Relaxed structures: amorphous Si68P26Al6 oxide

A learned potential made each cell by melting and quenching, and DFT then relaxed it at 0 K.

A cell of the glass, with its volume free (Al2O67P8Si22), relaxed in r2SCAN+rVV10:
99
Lattice="11.4489 0 0 0 11.4489 0 0 0 11.4489" pbc="T T T"
O 10.002 10.328 0.039
Si 3.461 1.202 0.323
Al 5.967 2.803 0.304
O 0.963 3.155 0.328
O 9.164 5.608 0.305
O 2.762 11.111 0.266
O 5.071 1.282 0.383
Si 4.332 5.19 0.362
O 10.623 7.698 0.47
O 7.63 3.507 0.579
P 2.135 9.727 0.627
O 5.744 8.257 0.768
Si 10.683 9.25 1.023
O 5.021 3.982 1.119
O 0.749 9.862 1.351
O 3.786 6.229 1.634
O 3.062 9.053 1.623
O 2.823 1.887 1.655
Si 1.581 2.932 1.798
Al 4.444 8 1.872
O 2.063 4.389 2.31
O 9.929 9.08 2.419
O 0.617 2.346 2.94
Si 3.077 5.437 2.928
O 4.823 7.605 3.5
O 8.57 10.989 3.495
O 6.239 9.703 3.598
O 2.147 6.538 3.745
Si 9.697 9.853 3.811
O 6.32 0.92 4.026
O 4.068 4.727 3.967
Si 7.1 10.953 4.142
O 11.099 10.467 4.235
Si 1.157 1.92 4.413
O 1.835 0.405 4.516
Si 5.837 8.365 4.459
O 4.512 2.341 4.775
O 7.125 7.487 4.928
O 2.145 3.024 4.987
O 9.253 8.895 5.019
P 5.972 2.009 5.136
O 6.938 3.09 5.232
Si 3.589 3.719 5.177
O 11.316 1.471 5.322
P 1.947 6.48 5.291
Si 0.451 11.375 5.279
O 0.453 6.737 5.511
O 7.278 10.611 5.708
O 5.068 8.765 5.846
O 2.455 5.213 5.887
O 2.719 7.672 5.887
Si 8.363 7.869 5.903
O 9.392 6.661 6.269
O 5.88 1.163 6.515
O 4.405 3.883 6.611
O 4.976 6.303 6.697
Si 4.161 7.768 6.713
O 0.576 10.682 6.691
Si 10.885 6.868 6.839
Si 6.913 0.002 7.016
O 7.817 8.422 7.321
O 8.385 0.606 7.437
O 11.092 8.345 7.43
P 4.794 5.02 7.565
O 6.345 4.586 7.922
O 11.336 5.726 7.869
Si 0.388 9.695 7.938
O 10.279 2.244 7.986
O 3.866 8.189 8.178
O 6.364 10.452 8.153
P 9.065 1.61 8.424
O 7.792 2.625 8.529
O 1.835 9.402 8.515
Si 7.234 9.128 8.647
O 3.999 5.158 8.761
O 10.881 10.436 9.011
P 6.932 3.766 9.09
Si 0.815 5.624 9.189
O 1.842 6.851 9.218
O 1.36 4.1 9.283
Si 2.67 8.262 9.389
O 6.381 8.103 9.535
O 8.377 9.756 9.57
O 9.105 0.796 9.773
O 9.373 7.215 9.755
O 7.862 4.729 9.861
O 5.889 3.16 9.979
Si 9.614 10.67 9.955
O 2.905 2.071 10.477
O 3.881 8.131 10.519
Si 2.052 3.469 10.593
O 11.338 5.81 10.555
O 9.824 3.349 10.736
Si 5.412 7.685 10.747
O 1.74 8.947 10.844
O 5.369 6.051 10.933
P 10.087 6.649 10.89
O 2.974 4.697 11.136
P 8.716 4.169 11.176

A cell of the glass, with its volume free (Al2O67P8Si22), relaxed in r2SCAN+rVV10:
99
Lattice="11.2481 0 0 0 11.2481 0 0 0 11.2481" pbc="T T T"
P 6.485 8.249 0.016
O 4.134 5.166 0.085
Si 10.447 9.888 0.083
O 5.361 0.83 0.199
Si 3.755 1.12 0.296
Si 11.19 7.012 0.278
O 7.533 7.079 0.277
Si 6.431 1.902 0.763
P 4.191 3.889 0.764
O 5.715 3.342 0.943
O 9.97 6.381 1.129
O 1.243 7.393 1.115
O 6.788 9.218 1.318
Si 8.443 6.477 1.53
O 10.66 1.287 1.65
O 10.196 10.037 1.719
O 3.316 0.895 1.829
O 3.609 3.722 2.168
O 7.991 5.058 2.152
O 6.941 1.415 2.268
P 10.537 0.119 2.505
Si 1.981 7.507 2.573
O 8.124 7.645 2.679
O 3.047 8.668 2.76
P 6.984 8.664 2.767
O 2.513 6.109 3.035
Si 3.853 0.745 3.347
O 0.95 3.856 3.436
Al 2.581 4.452 3.377
O 5.746 8.087 3.361
O 0.527 11.024 3.387
O 4.707 10.683 3.522
O 9.396 0.267 3.569
Si 8.22 4.447 3.641
O 0.753 8.024 3.588
O 7.47 9.841 3.581
P 6.514 1.913 3.662
O 5 1.92 3.78
O 9.518 3.516 3.842
O 10.164 6.292 3.804
O 6.976 3.335 3.881
Al 4.295 9.04 3.884
O 2.616 1.055 4.329
Si 11.044 3.396 4.388
P 10.876 7.415 4.421
Si 8.236 10.928 4.504
Si 1.102 0.621 4.687
O 7.181 0.956 4.676
O 7.831 5.583 4.684
O 0.117 1.888 4.947
O 3.261 4.22 4.979
O 10.139 8.624 4.974
O 4.24 9.053 5.617
O 0.454 6.762 5.698
O 10.924 4.34 5.794
O 3.203 6.752 5.842
O 8.643 10.329 5.899
O 1.13 10.868 5.927
Si 3.218 5.184 6.222
Si 7.766 6.183 6.169
P 0.345 5.48 6.544
O 6.227 6.546 6.466
O 8.68 7.458 6.477
Si 9.348 8.974 6.63
Si 3.557 8.103 6.694
O 1.725 5.033 7.002
O 8.166 4.918 7.12
Si 1.042 9.906 7.225
O 2.208 8.795 7.276
O 10.851 9.201 7.281
O 4.328 4.957 7.382
O 10.781 5.892 7.767
Si 5.33 6.19 7.78
O 4.455 7.554 7.974
O 8.559 9.297 8.104
O 1.25 10.894 8.497
Si 7.706 4.705 8.656
O 7.478 3.106 8.872
O 11.15 3.701 8.886
O 6.374 5.615 8.911
O 7.538 0.374 8.999
Si 10.565 5.194 9.261
O 9.73 1.762 9.423
Si 8.11 10.12 9.362
Si 8.096 1.784 9.576
O 8.972 5.215 9.561
Si 1.416 0.216 9.969
O 0.866 1.759 10.03
P 10.865 2.661 10.046
O 7.019 9.148 10.132
O 0.223 6.023 10.277
O 2.95 0.26 10.462
O 9.213 10.484 10.505
O 10.536 8.354 10.904
O 0.595 10.601 11.033
O 7.76 1.911 11.15
O 3.548 2.699 11.172
O 10.512 3.422 11.239
O 5.1 7.868 11.169

A cell of the glass, with its volume free (Al2O65P8Si21), relaxed in r2SCAN+rVV10:
96
Lattice="11.2343 0 0 0 11.2343 0 0 0 11.2343" pbc="T T T"
O 4.503 4.007 0.113
O 9.729 7.542 0.356
P 9.388 8.946 0.421
O 9.118 2.215 0.801
O 0.097 3.627 0.822
O 4.234 10.213 0.834
Si 5.227 0.181 0.96
Al 2.554 9.788 0.973
O 4.464 1.58 1.112
O 6.774 2.939 1.395
Si 4.118 3.113 1.423
O 2.538 3.296 1.635
O 1.54 11.021 1.697
P 8.091 2.579 1.869
O 2.255 8.353 1.931
O 9.102 9.486 1.888
Si 1.016 3.312 2.12
O 6.036 11.086 2.371
O 0.561 1.839 2.664
O 6.926 8.144 2.687
O 8.05 1.244 2.811
O 8.797 3.591 2.83
O 4.737 3.692 2.816
O 4.377 7.615 2.816
P 1.412 0.54 3.026
O 0.683 4.406 3.247
O 6.15 5.706 3.225
P 2.86 7.84 3.235
Si 8.241 8.941 3.151
O 2.377 6.341 3.381
P 6.963 0.313 3.461
Si 5.797 7.293 3.472
O 2.652 0.86 3.733
P 5.452 4.473 3.93
O 7.767 10.326 3.939
O 0.327 10.969 3.863
Si 1.159 5.624 4.19
O 9.053 8.082 4.195
O 6.678 3.584 4.358
Si 8.311 3.714 4.402
O 11.229 6.709 4.421
O 2.682 8.632 4.449
O 6.204 0.92 4.586
O 8.753 5.108 5.032
O 5.827 7.683 5.039
O 4.615 4.866 5.057
O 8.942 2.503 5.202
Si 10.263 7.711 5.212
Si 11.197 10.659 5.419
O 1.575 5.027 5.613
O 10.979 9.075 5.642
O 9.818 0.16 5.841
Al 5.932 0.922 6.359
Si 9.016 1.431 6.434
O 1.136 11.187 6.374
Si 8.583 5.722 6.542
O 9.587 6.996 6.518
Si 5.834 7.122 6.546
O 7.032 6.09 6.742
O 5.369 10.529 6.822
O 7.547 1.081 6.91
O 4.699 1.886 7.02
O 2.297 2.925 7.035
Si 1.613 4.373 7.071
O 4.418 6.667 7.111
O 9.864 2.129 7.627
O 6.255 8.355 7.573
O 0.142 4.257 7.696
O 8.863 4.621 7.672
Si 3.379 2.074 7.876
Si 1.523 10.865 7.896
O 2.191 9.384 7.971
P 5.705 9.708 8.029
O 2.4 5.326 8.093
Si 10.008 3.625 8.224
O 2.62 0.722 8.384
Si 3.723 6.116 8.457
O 6.866 10.341 8.794
O 0.144 10.866 8.779
O 4.56 9.565 9.03
O 4.788 5.156 9.229
O 3.723 2.895 9.279
Si 3.011 8.925 9.289
O 3.316 7.351 9.4
O 6.24 3.117 9.656
O 8.913 0.288 9.805
O 9.941 3.537 9.835
P 4.935 3.722 9.858
Si 10.506 11.222 10.07
Si 7.556 10.744 10.203
O 2.238 9.495 10.537
O 11.125 1.324 10.73
O 8.051 9.346 10.908
O 6.451 0.235 11.108
Si 10.408 2.718 11.126
O 10.468 9.955 11.125

A cell of the glass, with its volume free (AlO68P9Si22), relaxed in r2SCAN+rVV10:
100
Lattice="11.5065 0 0 0 11.5065 0 0 0 11.5065" pbc="T T T"
O 1.344 7.329 0.023
O 6.702 8.271 0.066
P 1.536 0.07 0.368
O 0.16 10.763 0.455
O 1.046 1.561 0.572
Si 10.047 11.105 0.668
O 10.076 1.232 0.842
O 4.537 9.82 0.877
O 11.114 3.55 1.204
O 6.201 6.008 1.261
P 11.265 2.13 1.368
Si 1.108 7.675 1.553
O 2.385 11.258 1.672
O 11.183 8.326 1.93
O 2.287 8.731 1.862
Si 3.336 9.915 1.928
O 9.518 10.275 1.955
O 8.238 7.089 2.312
P 6.87 6.634 2.531
O 1.29 6.519 2.698
O 0.012 1.569 2.786
O 5.914 7.821 2.913
Si 10.461 9.334 2.94
O 4.095 9.729 3.366
O 0.023 10.44 3.523
O 6.647 5.496 3.599
O 3.557 7.15 3.821
O 4.82 2.967 3.916
Si 4.69 8.294 3.859
Si 11.401 0.481 3.977
Si 1.998 6.811 4.109
O 8.992 4.555 4.218
O 9.799 8.591 4.228
O 9.971 0.671 4.68
P 7.801 5.228 4.706
O 1.126 0.867 4.911
O 1.374 8.134 4.898
O 1.923 5.548 5.114
O 7.992 6.747 5.109
P 4.424 2.529 5.242
O 3.71 1.122 5.282
Si 9.254 7.682 5.448
O 5.219 8.336 5.387
O 2.581 10.407 5.794
Si 2.359 0.494 5.853
O 3.293 3.431 5.912
O 7.059 4.626 5.89
O 10.366 6.695 6.147
Si 9.509 1.027 6.185
O 8.372 2.096 6.233
Si 2.961 4.974 6.215
O 4.297 5.893 6.243
Si 1.949 8.982 6.151
O 5.491 2.362 6.318
Si 4.542 7.465 6.569
O 8.626 8.632 6.6
Al 7.025 3.062 6.656
O 3.067 8.107 6.894
O 9.086 11.16 6.927
O 10.891 1.433 6.964
O 0.71 9.405 7.165
O 1.96 1.025 7.359
Si 10.562 6.091 7.625
O 10.825 4.388 7.68
O 2.224 5.036 7.666
Si 8.851 9.782 7.665
O 5.462 7.564 7.877
Si 0.517 1.163 8.048
O 7.043 3.214 8.413
O 0.216 6.902 8.363
O 10.192 9.348 8.544
O 9.21 6.146 8.558
P 0.176 9.677 8.585
O 9.379 2.56 8.829
O 7.739 9.948 8.813
O 0.243 11.217 8.83
P 10.594 3.495 8.929
O 0.292 2.503 9.064
P 2.675 5.188 9.183
O 3.363 6.625 9.182
Si 4.827 7.303 9.339
O 7.625 0.995 9.379
P 7.84 2.542 9.502
O 3.478 4.082 9.66
O 0.849 8.854 9.653
O 1.371 5.524 9.936
O 4.677 8.748 10.045
Si 7.72 11.018 10.041
O 10.325 4.404 10.128
Si 0.617 7.075 10.058
Si 9.503 5.899 10.155
O 5.756 6.295 10.173
O 2.277 11.366 10.646
O 10.595 6.94 10.657
O 7.846 3.085 10.843
O 6.385 10.743 10.875
O 9.096 10.85 10.898
O 8.194 6.018 11.022
Si 5.563 9.399 11.236
Si 6.764 6.647 11.369

A cell of the glass, with its volume free (Al2O65P8Si21), relaxed in r2SCAN+rVV10:
96
Lattice="11.1459 0 0 0 11.1459 0 0 0 11.1459" pbc="T T T"
O 7.747 2.452 0.209
O 0.465 7.739 0.233
Si 5.867 10.396 0.235
O 0.631 5.126 0.33
Si 0.266 3.576 0.612
O 2.483 9.367 0.659
O 3.706 4.058 0.949
O 7.205 10.645 1.063
O 4.616 10.844 1.077
Si 8.79 10.878 1.118
O 9.889 3.441 1.163
O 7.56 5.183 1.162
Si 0.748 6.48 1.227
O 2.335 0.801 1.361
P 8.643 2.55 1.358
Si 3.122 10.552 1.53
O 9.126 1.163 1.901
O 1.172 3.104 1.852
O 2.212 6.78 1.883
O 9.526 9.679 1.9
Si 2.081 1.945 2.467
Si 4.093 4.037 2.528
P 7.155 4.579 2.477
O 10.843 6.325 2.459
O 8.005 3.242 2.649
O 5.728 4 2.596
O 5.823 6.82 2.565
O 3.429 2.637 3.061
O 8.061 7.849 3.118
O 3.106 10.132 3.105
Si 9.161 8.994 3.329
O 3.544 5.24 3.448
Si 2.787 6.673 3.41
O 5.563 9.552 3.389
O 1.213 1.138 3.576
O 7.55 5.449 3.667
P 6.794 7.022 3.668
P 4.231 9.377 3.941
Si 11.044 6.84 4.005
O 3.669 7.916 3.969
O 10.51 8.386 3.994
O 8.637 10.281 4.184
O 1.47 6.692 4.362
O 10.28 0.97 4.793
P 0.689 0.915 5.008
O 10.222 5.985 5.087
O 6.523 7.318 5.069
P 8.995 0.127 5.326
O 4.029 9.943 5.367
O 7.929 1.024 5.696
O 1.108 2.248 5.731
O 1.188 10.876 5.698
O 9.626 10.369 6.398
O 3.491 1.215 6.496
Si 9.595 6.235 6.561
O 9.127 7.79 6.63
Si 4.017 10.831 6.733
Si 2.296 2.216 6.882
O 2.833 3.754 6.941
O 8.596 5.011 7.005
O 0.43 8.714 7.197
Si 10.009 9.002 7.225
O 5.541 10.954 7.296
O 5.194 4.55 7.519
O 3.108 10.076 7.796
P 3.799 4.504 7.904
O 10.563 5.969 7.895
O 3.107 5.946 8.006
O 10.477 3.379 8.228
Al 1.588 9.454 8.209
O 1.593 1.888 8.284
Si 9.558 4.709 8.336
O 7.927 0.297 8.556
Si 6.49 10.749 8.556
O 10.461 0.853 8.711
O 6.824 9.102 8.743
O 9.567 9.43 8.725
Si 0.145 2.201 8.947
O 4.863 7.71 8.911
Si 3.461 6.941 9.237
Si 9.346 10.962 9.195
O 3.495 3.887 9.349
O 2.279 8.036 9.425
O 8.786 4.775 9.726
P 6.167 8.067 9.665
O 0.906 9.98 9.756
O 7.035 6.896 9.952
O 5.764 11.142 9.95
O 0.429 2.613 10.491
O 5.784 4.483 10.461
Al 7.333 5.2 10.542
O 3.671 6.135 10.599
Si 4.238 4.591 10.668
Si 1.444 8.828 10.707
O 9.376 10.98 10.797
O 5.775 8.776 10.988

A cell of the glass, with its volume free (Al2O65P8Si21), relaxed in r2SCAN+rVV10:
96
Lattice="11.4329 0 0 0 11.4329 0 0 0 11.4329" pbc="T T T"
Si 6.032 1.322 0.064
O 5.367 9.268 0.349
O 4.839 2.417 0.417
Si 8.926 1.613 0.525
P 1.527 3.85 0.597
P 6.601 8.506 0.684
O 3.756 7.174 0.902
O 8.838 0.055 0.96
O 10.914 6.565 0.96
O 6.259 0.315 1.343
O 2.76 3.443 1.443
O 6.364 7.223 1.465
O 7.549 9.368 1.51
O 3.094 0.918 1.578
P 3.783 2.189 1.565
O 0.402 4.281 1.585
Si 7.595 10.97 1.824
O 9.264 2.415 1.89
Si 4.849 6.621 1.892
O 5.118 5.041 1.991
O 9.466 4.942 2.058
P 10.914 5.526 2.13
O 7.157 3.637 2.727
O 4.62 2.59 2.809
Si 8.764 3.643 2.804
Si 5.592 3.909 3.023
O 11.361 6.029 3.401
O 4.772 7.301 3.394
O 7.863 11.2 3.392
O 2.851 5.727 3.546
O 9.288 3.64 4.315
P 3.592 6.761 4.27
O 7.654 8.931 4.531
O 5.398 4.187 4.565
O 2.858 8.062 4.724
P 7.863 10.351 4.722
O 9.219 10.791 5.384
O 6.755 11.1 5.541
O 4.286 6.247 5.594
Si 9.809 3.98 5.818
Si 4.843 4.762 5.961
O 11.08 3.054 6.144
O 10.223 5.518 6.053
O 1.283 6.567 6.06
Si 2.056 7.988 6.16
O 0.951 9.145 6.419
O 3.743 3.81 6.629
O 6.532 2.055 6.712
O 6.26 4.773 6.804
O 10.91 0.658 6.946
O 8.642 3.568 6.853
Si 0.009 6.11 6.948
Si 9.631 11.123 6.947
Si 6.752 0.469 6.963
O 1.855 2.041 7.107
Si 0.245 2.053 7.249
Si 7.125 3.427 7.336
O 3.185 8.008 7.304
O 8.247 0.269 7.602
O 10.09 9.808 7.726
Si 3.005 2.968 7.81
O 10.999 7.421 7.798
Si 0.04 8.972 7.795
O 5.511 11.31 7.789
O 0.518 4.959 7.948
O 4.605 5.93 8.357
O 4.103 1.993 8.494
Si 3.592 7.159 8.634
O 7.597 6.596 8.746
O 11.4 2.351 8.833
Al 6.158 5.338 8.803
Si 4.509 0.489 8.918
O 6.84 3.698 8.882
O 2.413 3.882 8.998
O 1.012 9.495 8.961
O 3.171 11.068 9.129
O 2.172 6.578 9.194
Si 1.4 5.172 9.352
O 4.247 8.15 9.685
Si 1.881 10.444 9.936
O 11.255 5.576 10.143
O 5.48 0.532 10.229
O 0.875 0.265 10.285
Si 0.133 1.668 10.276
P 7.629 6.609 10.255
O 10.523 8.081 10.449
O 6.47 5.726 10.649
P 10.503 6.689 10.846
O 7.436 8.086 10.841
O 10.091 1.728 10.89
O 8.973 6.11 10.883
O 1.911 4.941 11.096
O 2.423 9.658 11.214
O 7.48 2.044 11.327
O 1.03 2.609 11.309
Al 3.753 8.565 11.272
